Relaxed structures: Sr2AlTaO6

In Sr2AlTaO6, one Ta atom in 4 was replaced by Re or Ir. All runs used one cell of 40 atoms, in which the atoms and the lattice relaxed.

Re substituting for Ta in Sr2AlTaO6 (Fm-3m), 1 in 4, spin-polarized, relaxed in r2SCAN (VASP):
{"group": "Pm-3m", "cell": {"a": 7.783}, "sites": [["Al", "1a", 0, 0, 0], ["Al", "3c", 0, 0.5, 0.5], ["O", "6e", 0, 0, 0.2456], ["O", "6f", 0.2464, 0.5, 0.5], ["O", "12h", 0, 0.2552, 0.5], ["Re", "1b", 0.5, 0.5, 0.5], ["Sr", "8g", 0.2514, 0.2514, 0.2514], ["Ta", "3d", 0, 0, 0.5]]}

Re substituting for Ta in Sr2AlTaO6 (Fm-3m), 1 in 4, spin-polarized, relaxed in PBEsol (VASP):
{"group": "Pm-3m", "cell": {"a": 7.766}, "sites": [["Al", "1a", 0, 0, 0], ["Al", "3c", 0, 0.5, 0.5], ["O", "6e", 0, 0, 0.2456], ["O", "6f", 0.2467, 0.5, 0.5], ["O", "12h", 0, 0.2552, 0.5], ["Re", "1b", 0.5, 0.5, 0.5], ["Sr", "8g", 0.2514, 0.2514, 0.2514], ["Ta", "3d", 0, 0, 0.5]]}

Ir substituting for Ta in Sr2AlTaO6 (Fm-3m), 1 in 4, spin-polarized, relaxed in r2SCAN (VASP):
{"group": "Pm-3m", "cell": {"a": 7.779}, "sites": [["Al", "1a", 0, 0, 0], ["Al", "3c", 0, 0.5, 0.5], ["Ir", "1b", 0.5, 0.5, 0.5], ["O", "6e", 0, 0, 0.2458], ["O", "6f", 0.2464, 0.5, 0.5], ["O", "12h", 0, 0.2555, 0.5], ["Sr", "8g", 0.2524, 0.2524, 0.2524], ["Ta", "3d", 0, 0, 0.5]]}

Ir substituting for Ta in Sr2AlTaO6 (Fm-3m), 1 in 4, spin-polarized, relaxed in PBEsol (VASP):
{"group": "Pm-3m", "cell": {"a": 7.761}, "sites": [["Al", "1a", 0, 0, 0], ["Al", "3c", 0, 0.5, 0.5], ["Ir", "1b", 0.5, 0.5, 0.5], ["O", "6e", 0, 0, 0.2458], ["O", "6f", 0.2469, 0.5, 0.5], ["O", "12h", 0, 0.2555, 0.5], ["Sr", "8g", 0.2524, 0.2524, 0.2524], ["Ta", "3d", 0, 0, 0.5]]}
